Relaxed structures from a DFT study of the reaction Si-N + H2 → Si-H + H-N of one molecule with one Si-N bond in hydrogenated amorphous silicon carbonitride (SiCN:H) with 39% H (modelled as Si36N22C28H54)

They can include metastable forms, forms that only their symmetry keeps from distorting, and reference structures, such as a clean host or a free molecule. Many lattices were held, and may come from another functional. Learned potentials proposed many of the starting structures, and made any amorphous part.

A cell of the film after the reaction (28 C, 56 H, 22 N and 36 Si atoms), relaxed in r2SCAN+rVV10:
142
Lattice="11.5693 0.2679 -0.4327 0.2692 11.4984 0.0281 -0.4302 0.0328 11.6362" pbc="T T T"
Si 8.687 9.255 -0.247
Si 8.759 0.892 0.283
H 8.212 3.303 0.25
C 5.321 6.894 0.269
C 7.918 10.857 0.286
N 4.947 2.972 0.391
H 0.362 3.466 0.544
H 0.416 5.368 0.486
H 11.393 8.463 0.647
H 3.537 9.739 0.647
C 0.156 2.421 0.765
Si 3.4 3.674 0.922
H 9.448 8.633 0.864
C 7.957 2.504 0.964
Si 3.635 6.796 1.033
H 6.105 6.872 1.033
C 0.706 8.845 1.077
H 4.791 10.808 1.074
C 5.049 0.25 1.232
Si 1.744 1.509 1.162
H 11.01 2.712 1.153
Si 0.317 10.666 1.168
C 10.133 0.275 1.535
Si 6.255 3.049 1.575
H 10.662 1.186 1.846
N 1.749 11.421 1.809
H 8.558 2.743 1.861
H 6.441 4.482 1.928
C 3.347 5.201 1.917
Si 6.949 11.024 1.89
C 2.888 2.398 2.242
H 4.034 8.913 2.269
H 11.54 6.852 2.364
H 4.269 5.073 2.512
C 3.432 8.016 2.454
Si 4.287 1.234 2.6
Si 1.617 8.432 2.662
N 6.226 9.758 2.868
N 7.772 0.36 3.016
N 5.7 2.194 3.012
H 6.824 8.98 3.148
Si 9.666 11.256 3.23
C 0.888 6.87 3.322
H 9.625 9.771 3.308
Si 2.103 5.464 3.369
Si 2.055 11.312 3.492
H 5.596 6.749 3.639
N 1.136 4.091 3.83
N 1.395 9.754 3.778
Si 2.059 2.63 3.87
C 3.846 11.553 3.908
Si 4.255 7.297 4.009
N 0.994 1.248 4.106
Si 6.833 1.373 4.052
Si 5.252 10.337 4.234
H 0.616 6.997 4.379
H 10.784 5.743 4.577
N 3.304 5.884 4.609
H 1.091 9.468 4.696
N 10.462 3.118 4.75
N 10.498 11.735 4.781
Si 11.318 1.602 4.858
N 7.639 2.621 4.906
H 6.923 3.357 4.947
H 5.407 4.397 4.967
C 5.82 0.286 5.132
Si -0.035 4.22 5.134
H 8.447 5.624 5.062
H 9.488 8.643 5.246
C 4.657 8.764 5.158
Si 4.104 1.017 5.442
C 3.187 2.745 5.415
Si 4.012 4.509 5.476
Si 8.995 3.268 5.736
H 3.766 9.046 5.738
H 5.419 8.436 5.883
C 8.586 5.07 5.996
H 8.312 9.734 6.015
H 6.705 11.561 6.035
C 9.317 9.304 6.101
H 1.498 10.121 6.2
Si 10.62 10.633 6.213
H 0.74 8.509 6.297
N 0.888 4.196 6.612
H 7.645 5.11 6.561
H 9.343 5.593 6.592
C 0.753 9.517 6.737
N 0.669 1.462 6.771
Si 1.857 2.768 6.839
H 1.427 5.051 6.761
N 3.768 0.264 6.945
H 9.348 8.689 7.007
H 4.489 10.848 7.01
N 4.003 4.926 7.152
N 9.168 2.617 7.346
H 4.103 5.903 7.408
H 6.716 1.263 7.5
N 7.386 0.541 7.76
H 9.894 3.165 7.822
H 5.45 2.911 7.95
C 10.591 11.507 7.895
Si 0.297 0.831 8.324
Si 8.897 1.17 8.276
H 2.816 8.618 8.316
Si 4.263 3.722 8.365
Si 1.604 9.492 8.393
H 7.184 11.371 8.388
Si 3.263 0.763 8.491
C 2.767 2.597 8.463
H 11.31 4.996 8.657
H 0.857 6.035 8.66
C 2.01 11.253 8.873
H 10.937 6.688 9.075
H 8.496 9.736 9.052
H 5.551 1.187 9.34
C 0.166 5.677 9.43
Si 10.827 10.369 9.412
N 0.146 2.148 9.534
H 9.48 8.385 9.522
H 4.586 4.396 9.638
N 0.541 8.886 9.659
C 4.672 0.688 9.759
C 9.244 9.425 9.798
Si 1.755 2.667 10.046
H 5.225 11.135 9.952
H 8.428 2.594 10.126
C 8.934 1.615 10.152
Si 10.749 1.804 10.452
H 3.538 9.452 10.585
Si 1.867 11.247 10.702
N 1.984 4.045 11.104
Si 1.034 5.506 11.056
H 7.158 8.342 11.066
C 0.001 11.27 11.075
C 2.298 1.347 11.24
H 5.055 6.085 11.221
Si 1.328 8.505 11.201
H 6.71 11.047 11.164
H 5.006 7.853 11.335
C 2.724 9.706 11.272
Si 4.144 1.357 11.437
N 1.968 6.913 11.408

A cell of the film with the gas or its products, at a minimum along the reaction's path (28 C, 56 H, 22 N and 36 Si atoms), relaxed in r2SCAN+rVV10:
142
Lattice="11.2074 -0.1609 0 -0.1613 11.5685 -0.4409 -0.002 -0.445 11.0987" pbc="T T T"
C 0.963 7.904 -0.175
C 5.507 8.283 -0.235
Si 3.687 2.078 0.005
H 0.051 8.448 0.115
N 3.292 3.764 0.248
N 8.091 6.763 0.194
N 6.511 10.887 0.264
C 5.581 2.32 0.372
Si 4.612 6.794 0.429
Si 7.412 5.218 0.594
N 5.66 5.397 0.725
H 1.488 7.572 0.715
H 10.036 10.511 0.714
H 6.247 0.23 0.76
N 9.027 10.476 0.832
Si 2.826 10.961 0.868
H 8.515 7.257 0.976
Si 5.766 9.579 1.029
Si 4.83 3.928 1.1
H 5.847 1.743 1.268
N 3.152 1.127 1.351
H 0.602 11.167 1.443
N 4.263 10.171 1.689
H 2.984 8.028 1.772
H 8.374 1.271 2.03
H 0.277 2.109 1.958
C 3.642 7.179 1.953
C 1.393 10.656 1.999
H 8.141 1.976 2.121
N 7.026 9.028 2.067
H 1.117 9.598 2.096
H 3.028 6.304 2.191
H 9.096 4.499 2.327
C 8.03 4.753 2.296
Si 8.527 9.806 2.389
H 0.458 4.659 2.569
H 6.856 8.187 2.613
H 10.424 11.007 2.622
H 7.47 3.904 2.71
H 9.498 8.72 2.71
C 4.217 3.563 2.799
H 4.25 7.427 2.821
Si 3.448 1.861 2.96
H 3.481 4.341 3.033
H 7.858 5.595 2.98
H 5.725 1.191 3.341
Si 0.422 2.455 3.4
Si 4.447 10.668 3.359
N 0.46 4.176 3.461
H 4.983 3.607 3.574
Si 1.572 11.326 3.749
C 4.774 0.907 3.813
H 1.273 7.146 3.769
H 5.766 7.39 3.878
N 8.462 10.787 3.932
C 1.968 1.676 4.124
H 9.397 2.104 4.108
H 3.862 6.045 4.173
N 10.283 1.652 4.333
N 5.799 10.025 4.319
N 2.961 10.459 4.277
Si 10.205 -0.085 4.389
H 7.16 1.855 4.704
C 1.33 6.76 4.798
Si 0.538 5.056 4.944
N 0.213 11.066 4.859
H 5.152 4.635 4.956
H 9.405 5.677 4.987
Si 5.723 8.402 4.971
Si 7.107 11.024 5.038
Si 3.147 6.726 5.25
H 8.176 8.147 5.324
H 0.766 7.467 5.421
Si 4.991 1.223 5.631
C 6.851 1.307 5.604
C 10.038 5.089 5.663
H 9.575 4.104 5.788
C 4.024 8.319 5.797
Si 2.209 2.475 5.873
Si 3.395 10.115 5.909
N 1.542 4.092 5.981
H 7.254 6.804 6.047
C 7.309 7.897 5.953
H 7.306 4.514 6.077
Si 4.878 4.322 6.376
C 4.023 2.592 6.462
H 9.522 1.861 6.599
H 10.038 5.587 6.64
N 4.673 -0.146 6.738
H 0.172 2.102 6.907
C 6.707 4.099 6.898
C 3.671 5.747 6.864
C 7.284 10.602 6.931
Si 0.732 -0.19 7.009
Si 7.224 2.292 7.144
C 1.125 1.613 7.154
C 2.055 10.363 7.178
H 1.614 9.373 7.332
Si 2.056 4.957 7.403
Si 4.181 7.447 7.422
C 8.973 1.82 7.546
H 10.129 9.661 7.454
Si 7.177 8.81 7.579
H 1.088 6.065 7.651
C 10.324 10.723 7.664
H 6.968 4.681 7.789
Si 5.846 -0.222 8.034
N 5.66 8.076 8.055
Si 8.827 0.067 8.243
Si 4.442 2.222 8.294
H 9.505 2.425 8.29
C 6.143 1.546 8.484
H 0.687 8.726 8.749
H 10.765 10.727 8.677
Si 1.571 2.203 8.846
N 2.024 3.902 8.795
N 3.253 8.064 8.802
Si 2.947 10.968 8.789
N 4.639 3.804 8.969
C 4.761 10.536 9.002
H 6.919 6.174 9.168
H 9.111 8.517 9.245
H 5.557 4.042 9.332
C 8.036 8.752 9.336
C 3.124 1.263 9.367
H 7.991 4.004 9.441
Si 4.791 8.727 9.392
H 3.267 6.559 9.672
Si 1.817 8.555 9.689
H 0.454 2.003 9.815
Si 3.284 4.268 9.925
C 8.359 0.385 10.08
Si 7.189 7.259 10.147
Si 6.971 1.805 10.163
H 5.141 -0.413 10.315
N 2.362 10.113 10.301
C 7.902 3.469 10.397
N 3.422 5.857 10.399
H 0.634 6.564 10.379
H 9.267 0.852 10.505
Si 7.995 10.313 10.539
H 8.948 3.224 10.648

A cell of the film after the reaction (28 C, 56 H, 22 N and 36 Si atoms), relaxed in r2SCAN+rVV10:
142
Lattice="11.2074 -0.1609 0 -0.1613 11.5685 -0.4409 -0.002 -0.445 11.0987" pbc="T T T"
C 0.996 7.996 -0.23
C 5.53 8.341 -0.241
Si 3.687 2.154 -0.077
H 0.055 8.499 0.038
N 3.309 3.839 0.207
N 6.469 11.029 0.244
C 5.585 2.374 0.309
N 8.085 6.822 0.297
Si 4.643 6.837 0.406
H 6.139 0.328 0.549
Si 7.43 5.238 0.579
N 5.685 5.435 0.704
H 1.562 7.788 0.675
Si 2.65 11.07 0.656
H 10.016 10.599 0.768
Si 5.661 9.718 0.935
N 9.009 10.607 0.896
Si 4.85 3.964 1.057
H 8.599 7.257 1.058
N 3.093 1.211 1.239
H 5.859 1.802 1.204
N 4.03 10.231 1.344
H 0.49 11.327 1.374
H 0.274 2.265 1.897
H 3.03 7.998 1.86
C 1.284 10.78 1.886
C 3.705 7.148 1.959
H 0.978 9.728 1.962
N 6.886 9.288 2.098
C 8.077 4.571 2.201
H 9.174 4.581 2.242
H 3.113 6.25 2.173
H 7.756 3.529 2.339
Si 8.466 9.975 2.424
H 0.809 4.836 2.504
H 6.804 8.348 2.489
C 4.355 3.489 2.771
H 4.357 7.336 2.81
H 9.327 8.802 2.756
Si 3.495 1.819 2.881
H 10.651 -0.052 2.969
H 7.692 5.152 3.049
Si 4.063 10.492 3.07
H 5.716 0.878 3.197
H 3.692 4.263 3.179
Si 0.479 2.642 3.321
H 5.218 3.434 3.44
N 0.58 4.357 3.369
H 4.719 9.247 3.412
C 4.764 0.687 3.718
H 6.392 9.802 3.663
H 1.371 7.28 3.773
N 8.543 11.042 3.881
C 1.991 1.756 4.031
H 6.002 7.325 4.015
Si 1.623 -0.138 4.112
H 3.9 6.029 4.145
H 9.491 2.525 4.203
N 2.764 10.452 4.218
Si 10.218 0.252 4.319
N 10.343 1.986 4.349
H 7.269 1.78 4.673
N 6.42 9.795 4.683
C 1.426 6.867 4.791
N 0.131 11.252 4.804
H 5.197 4.651 4.868
Si 0.635 5.168 4.891
H 9.468 5.685 4.909
Si 3.243 6.763 5.222
Si 5.963 8.247 5.194
Si 7.371 11.068 5.218
H 0.883 7.568 5.439
Si 5.056 1.126 5.526
C 6.907 1.296 5.589
C 10.134 5.174 5.615
H 8.327 7.842 5.583
Si 2.266 2.536 5.79
H 9.708 4.19 5.837
C 4.122 8.336 5.768
Si 3.407 10.108 5.804
N 1.639 4.173 5.907
H 7.356 4.519 6.017
Si 4.931 4.33 6.285
C 7.47 7.71 6.256
C 4.092 2.57 6.351
H 10.135 5.752 6.546
N 4.758 -0.222 6.632
H 9.564 1.903 6.622
H 7.417 6.668 6.583
H 0.215 2.21 6.81
C 6.744 4.118 6.838
C 3.765 5.782 6.831
Si 0.739 -0.084 6.943
C 1.158 1.712 7.078
Si 7.245 2.319 7.107
C 2.063 10.427 7.059
C 7.426 10.664 7.086
H 1.586 9.459 7.248
Si 2.131 5.024 7.343
Si 4.24 7.498 7.414
C 8.998 1.891 7.561
H 1.174 6.144 7.574
H 10.214 9.782 7.572
H 6.987 4.719 7.721
Si 7.283 8.856 7.707
C 10.414 10.854 7.718
Si 5.876 -0.216 8.003
N 5.698 8.179 8.079
Si 4.469 2.259 8.212
H 9.505 2.562 8.264
Si 8.917 0.176 8.357
C 6.157 1.565 8.434
H 0.684 8.623 8.561
N 2.056 3.986 8.742
H 10.937 10.906 8.691
Si 2.905 11.044 8.671
Si 1.591 2.295 8.77
N 3.272 8.118 8.771
N 4.664 3.829 8.915
C 4.714 10.602 8.971
H 5.591 4.082 9.241
H 7.018 6.286 9.203
C 3.132 1.337 9.278
H 7.894 4.12 9.358
H 9.166 8.622 9.368
Si 4.788 8.797 9.385
C 8.089 8.845 9.461
H 3.293 6.636 9.65
Si 1.781 8.607 9.556
H 0.472 2.095 9.736
Si 3.323 4.33 9.872
Si 6.977 1.878 10.116
N 2.176 10.231 10.109
C 8.403 0.511 10.158
Si 7.239 7.343 10.227
H 5.06 -0.297 10.253
C 7.887 3.564 10.304
N 3.475 5.916 10.351
H 0.731 6.59 10.413
H 8.953 3.339 10.478
Si 7.994 10.437 10.599
H 9.261 0.998 10.654

A cell of the film with the gas or its products, at a minimum along the reaction's path (28 C, 56 H, 22 N and 36 Si atoms), relaxed in r2SCAN+rVV10:
142
Lattice="11.2074 -0.1609 0 -0.1613 11.5685 -0.4409 -0.002 -0.445 11.0987" pbc="T T T"
C 0.995 7.934 -0.166
C 5.535 8.306 -0.221
Si 3.717 2.101 0.014
H 0.086 8.483 0.126
N 8.112 6.775 0.228
N 3.317 3.786 0.262
N 6.528 10.918 0.27
C 5.613 2.348 0.378
Si 4.642 6.815 0.441
Si 7.436 5.217 0.581
N 5.688 5.418 0.735
H 1.521 7.605 0.724
H 10.058 10.594 0.728
H 6.261 0.26 0.768
N 9.05 10.533 0.844
Si 2.854 10.983 0.877
H 8.544 7.256 1.012
Si 5.792 9.607 1.039
Si 4.857 3.95 1.109
H 5.886 1.772 1.272
N 3.187 1.149 1.36
H 0.629 11.197 1.452
N 4.287 10.191 1.7
H 3.014 8.047 1.785
H 0.361 2.136 1.935
C 3.672 7.198 1.966
C 1.418 10.684 2.008
H 10.431 6.191 2.134
N 7.058 9.067 2.072
H 1.138 9.626 2.103
H 9.129 4.384 2.248
C 8.05 4.574 2.227
H 3.056 6.323 2.204
H 10.643 6.897 2.238
Si 8.555 9.855 2.395
H 7.551 3.62 2.451
H 0.666 4.671 2.566
H 6.901 8.22 2.613
H 10.446 10.982 2.639
H 9.52 8.771 2.722
C 4.257 3.579 2.811
H 4.28 7.445 2.833
Si 3.482 1.879 2.97
H 7.804 5.266 3.043
H 3.531 4.362 3.06
H 5.754 1.203 3.354
Si 0.469 2.477 3.38
N 0.506 4.197 3.448
Si 4.472 10.685 3.371
H 5.036 3.614 3.574
C 4.801 0.923 3.824
H 1.306 7.182 3.792
Si 1.6 11.351 3.759
H 5.8 7.411 3.89
N 8.482 10.827 3.943
H 9.423 2.12 4.031
C 2 1.697 4.132
H 3.889 6.067 4.186
N 10.307 1.674 4.277
N 5.825 10.046 4.331
N 2.985 10.476 4.286
Si 10.23 -0.061 4.387
H 7.183 1.878 4.715
C 1.362 6.78 4.813
Si 0.573 5.073 4.937
N 0.235 11.102 4.867
H 5.168 4.657 4.961
H 9.468 5.763 4.989
Si 5.754 8.423 4.983
Si 7.13 11.049 5.051
Si 3.177 6.748 5.264
H 8.206 8.175 5.34
H 0.792 7.474 5.446
Si 5.014 1.244 5.641
C 6.871 1.331 5.615
C 10.061 5.097 5.627
H 9.564 4.122 5.654
C 4.053 8.34 5.809
Si 2.234 2.498 5.881
Si 3.419 10.135 5.918
N 1.567 4.115 5.99
C 7.34 7.921 5.968
H 7.325 4.535 6.076
H 7.288 6.827 6.059
Si 4.899 4.344 6.381
C 4.045 2.613 6.47
H 9.539 1.882 6.592
H 10.051 5.508 6.643
N 4.696 -0.125 6.747
H 0.196 2.128 6.919
C 6.728 4.123 6.901
C 3.696 5.768 6.876
C 7.309 10.624 6.944
Si 0.756 -0.163 7.019
Si 7.247 2.317 7.15
C 1.149 1.639 7.164
C 2.078 10.387 7.186
H 1.635 9.399 7.341
Si 2.079 4.98 7.413
Si 4.21 7.468 7.435
C 8.997 1.843 7.545
H 10.153 9.687 7.465
Si 7.206 8.832 7.596
H 1.109 6.087 7.661
C 10.348 10.75 7.674
H 6.987 4.714 7.787
Si 5.869 -0.202 8.041
N 5.689 8.096 8.068
Si 8.852 0.094 8.251
Si 4.465 2.245 8.302
H 9.537 2.452 8.28
C 6.165 1.567 8.487
H 10.79 10.754 8.687
N 2.048 3.926 8.806
N 3.282 8.086 8.813
H 0.715 8.749 8.756
Si 2.972 10.992 8.798
Si 1.596 2.227 8.857
N 4.663 3.825 8.981
C 4.785 10.558 9.009
H 6.958 6.203 9.19
H 5.582 4.066 9.338
H 9.139 8.552 9.266
C 3.15 1.287 9.376
H 7.972 4.036 9.391
Si 4.82 8.748 9.403
C 8.064 8.78 9.359
H 3.292 6.582 9.687
Si 1.846 8.58 9.695
H 0.479 2.026 9.825
Si 3.309 4.291 9.938
C 8.383 0.42 10.087
Si 6.995 1.833 10.158
Si 7.223 7.283 10.176
H 5.167 -0.39 10.321
N 2.387 10.139 10.31
C 7.914 3.505 10.35
N 3.449 5.879 10.412
H 0.66 6.591 10.397
H 9.29 0.886 10.514
H 8.969 3.276 10.58
Si 8.017 10.352 10.553

A cell of the film with the gas or its products, at a minimum along the reaction's path (28 C, 56 H, 22 N and 36 Si atoms), relaxed in r2SCAN+rVV10:
142
Lattice="11.2074 -0.1609 0 -0.1613 11.5685 -0.4409 -0.002 -0.445 11.0987" pbc="T T T"
C 5.536 8.335 -0.257
C 1.006 7.97 -0.166
Si 3.721 2.127 -0.029
H 0.108 8.525 0.142
N 3.319 3.811 0.241
N 8.12 6.815 0.175
N 6.481 10.942 0.174
C 5.615 2.379 0.326
Si 4.653 6.84 0.404
Si 7.453 5.252 0.527
N 5.702 5.442 0.686
H 1.557 7.652 0.714
H 9.982 10.97 0.746
H 6.276 0.299 0.773
N 9.021 10.651 0.814
Si 2.842 11.004 0.842
H 8.569 7.288 0.955
Si 5.789 9.641 0.996
Si 4.874 3.975 1.07
H 5.896 1.804 1.218
N 3.185 1.171 1.315
H 0.975 3.703 1.321
H 0.564 10.848 1.437
N 4.284 10.212 1.666
H 3.072 8.055 1.845
H 0.378 1.368 1.854
C 3.7 7.171 1.948
N 7.072 9.129 2.023
C 1.455 10.595 2.005
H 9.205 4.495 2.128
H 3.052 6.304 2.119
N 0.492 3.762 2.218
C 8.117 4.631 2.157
H 1.419 9.517 2.213
H 7.672 3.653 2.395
Si 8.568 9.919 2.352
H 6.929 8.278 2.563
H 10.429 10.961 2.617
H 0.713 4.641 2.665
H 9.521 8.817 2.666
C 4.299 3.591 2.775
H 4.323 7.316 2.827
Si 3.483 1.906 2.923
Si 0.463 2.257 3.041
H 7.862 5.313 2.979
H 3.606 4.391 3.065
H 5.741 1.217 3.315
Si 4.455 10.705 3.336
H 5.103 3.586 3.512
C 4.785 0.94 3.78
H 9.423 2.155 3.806
H 5.773 7.427 3.868
N 8.465 10.878 3.911
C 1.973 1.745 4.049
N 10.303 1.729 4.097
H 10.916 4.731 4.149
H 3.469 6.1 4.144
Si 1.747 -0.191 4.159
H 0.945 7.42 4.206
Si 10.207 -0.004 4.336
N 5.805 10.065 4.298
N 2.969 10.514 4.261
H 7.156 1.904 4.663
N 0.212 11.17 4.825
H 5.093 4.77 4.87
Si 5.718 8.445 4.954
Si 7.103 11.082 5.01
C 1.154 7.005 5.204
Si 3.021 6.831 5.327
H 8.166 8.184 5.289
Si 0.284 5.336 5.43
Si 4.975 1.286 5.592
C 6.835 1.364 5.563
Si 2.154 2.586 5.806
C 4.021 8.378 5.79
H 7.282 4.531 5.944
H 0.759 7.729 5.928
C 7.308 7.95 5.936
Si 3.397 10.178 5.893
N 1.504 4.22 5.997
H 7.238 6.859 6.043
H 9.325 6.058 6.159
Si 4.866 4.402 6.284
C 3.994 2.676 6.397
H 9.505 1.915 6.517
H 9.494 4.358 6.61
C 10.021 5.316 6.567
N 4.67 -0.076 6.707
C 6.696 4.156 6.794
H 0.149 2.177 6.911
C 3.701 5.811 6.861
C 7.286 10.662 6.9
Si 0.734 -0.106 6.976
C 1.118 1.7 7.117
Si 7.216 2.354 7.086
C 2.051 10.436 7.153
H 1.602 9.452 7.314
Si 2.122 5.015 7.438
Si 4.212 7.508 7.415
H 10.136 9.733 7.4
C 8.97 1.878 7.474
H 10.266 5.614 7.592
Si 7.196 8.875 7.558
C 10.327 10.794 7.624
H 6.973 4.782 7.651
H 1.214 6.145 7.764
Si 5.847 -0.159 7.997
N 5.685 8.142 8.04
Si 8.829 0.133 8.197
Si 4.44 2.294 8.242
H 9.516 2.486 8.206
C 6.143 1.612 8.429
H 10.762 10.786 8.639
H 0.708 8.754 8.725
Si 1.587 2.257 8.819
N 2.05 3.946 8.805
N 3.279 8.12 8.79
Si 2.951 11.028 8.762
N 4.657 3.855 8.951
C 4.762 10.599 8.964
H 6.965 6.248 9.138
H 9.138 8.603 9.229
C 3.138 1.322 9.333
H 5.586 4.103 9.274
H 7.938 4.087 9.322
C 8.062 8.827 9.321
Si 4.814 8.793 9.376
H 3.294 6.61 9.655
Si 1.839 8.604 9.671
H 0.466 2.05 9.785
Si 3.317 4.317 9.922
C 8.368 0.468 10.031
Si 6.983 1.879 10.097
Si 7.225 7.324 10.131
H 5.151 -0.349 10.274
C 7.907 3.549 10.28
N 2.368 10.173 10.274
N 3.451 5.909 10.383
H 0.663 6.622 10.412
H 9.275 0.937 10.453
H 8.967 3.321 10.484
Si 7.996 10.404 10.503

A cell of the film after the reaction (28 C, 56 H, 22 N and 36 Si atoms), relaxed in r2SCAN+rVV10:
142
Lattice="11.2074 -0.1609 0 -0.1613 11.5685 -0.4409 -0.002 -0.445 11.0987" pbc="T T T"
C 5.537 8.338 -0.257
C 1.018 7.972 -0.157
Si 3.723 2.131 -0.029
N 3.323 3.815 0.243
N 8.124 6.817 0.165
H 0.116 8.52 0.154
N 6.5 10.947 0.207
C 5.618 2.379 0.325
Si 4.655 6.841 0.402
Si 7.458 5.254 0.521
H 6.247 0.293 0.732
N 5.708 5.443 0.682
H 1.574 7.66 0.721
H 10.024 10.78 0.702
N 9.029 10.602 0.802
Si 2.844 11.009 0.843
H 8.576 7.29 0.943
Si 5.788 9.639 1.002
Si 4.881 3.977 1.069
H 5.902 1.804 1.216
N 3.188 1.176 1.316
H 0.989 3.729 1.337
H 0.577 10.941 1.432
N 4.28 10.212 1.665
H 0.383 1.396 1.84
H 3.098 8.057 1.883
C 3.707 7.156 1.952
N 7.059 9.115 2.033
C 1.448 10.623 2
H 9.214 4.493 2.116
H 3.042 6.297 2.1
N 0.508 3.783 2.236
C 8.128 4.64 2.152
H 1.357 9.545 2.186
H 7.674 3.671 2.406
Si 8.56 9.901 2.352
H 6.915 8.261 2.567
H 10.422 10.941 2.612
H 0.742 4.654 2.695
H 9.509 8.797 2.673
C 4.309 3.594 2.776
H 4.339 7.256 2.831
Si 3.485 1.911 2.924
Si 0.467 2.267 3.039
H 7.889 5.334 2.968
H 3.622 4.396 3.07
H 5.739 1.213 3.314
Si 4.451 10.705 3.337
H 5.117 3.583 3.509
C 4.783 0.94 3.78
H 9.42 2.136 3.768
H 5.766 7.426 3.869
N 8.459 10.875 3.904
N 10.3 1.724 4.082
C 1.973 1.751 4.051
H 3.447 6.1 4.147
Si 1.748 -0.182 4.16
H 10.909 4.735 4.158
H 0.929 7.434 4.226
Si 10.205 -0.01 4.326
N 5.798 10.066 4.299
N 2.965 10.514 4.261
H 7.154 1.905 4.662
N 0.21 11.175 4.822
H 5.091 4.776 4.871
Si 5.712 8.445 4.953
Si 7.1 11.082 5.006
C 1.144 7.011 5.22
Si 3.011 6.833 5.332
H 8.16 8.182 5.285
Si 0.276 5.34 5.44
Si 4.974 1.287 5.592
C 6.833 1.364 5.561
Si 2.153 2.591 5.808
C 4.015 8.379 5.79
H 7.283 4.537 5.947
C 7.302 7.95 5.932
Si 3.394 10.18 5.893
N 1.499 4.223 6.002
H 7.231 6.859 6.04
H 0.752 7.73 5.952
H 9.287 6.009 6.126
Si 4.864 4.405 6.285
C 3.993 2.679 6.397
H 9.504 1.913 6.515
C 10.012 5.318 6.574
N 4.667 -0.075 6.709
H 9.522 4.344 6.664
C 6.694 4.157 6.795
H 0.148 2.18 6.914
C 3.697 5.814 6.864
C 7.285 10.662 6.896
Si 0.733 -0.104 6.975
C 1.117 1.702 7.118
Si 7.216 2.354 7.084
C 2.049 10.438 7.155
H 1.6 9.454 7.316
Si 2.119 5.016 7.443
Si 4.209 7.511 7.415
H 10.135 9.733 7.393
C 8.97 1.877 7.473
H 10.241 5.678 7.581
Si 7.194 8.875 7.554
C 10.325 10.793 7.62
H 6.97 4.779 7.655
H 1.21 6.145 7.772
Si 5.847 -0.158 7.996
N 5.682 8.145 8.038
Si 8.828 0.132 8.195
Si 4.441 2.295 8.241
H 9.518 2.482 8.205
C 6.143 1.613 8.428
H 10.761 10.782 8.635
H 0.706 8.758 8.734
Si 1.588 2.258 8.821
N 2.05 3.947 8.809
N 3.277 8.125 8.79
Si 2.952 11.03 8.763
N 4.658 3.856 8.949
C 4.767 10.601 8.968
H 6.956 6.247 9.136
H 9.136 8.603 9.221
C 3.14 1.324 9.334
H 5.587 4.104 9.272
H 7.949 4.083 9.319
C 8.059 8.826 9.312
Si 4.814 8.794 9.376
H 3.297 6.612 9.651
Si 1.841 8.608 9.675
H 0.467 2.049 9.786
Si 3.32 4.319 9.922
C 8.366 0.463 10.03
Si 6.986 1.878 10.096
Si 7.223 7.324 10.125
H 5.15 -0.34 10.274
C 7.912 3.546 10.278
N 2.37 10.177 10.275
N 3.454 5.911 10.379
H 0.679 6.62 10.424
H 9.273 0.931 10.454
H 8.971 3.316 10.487
Si 7.998 10.397 10.504
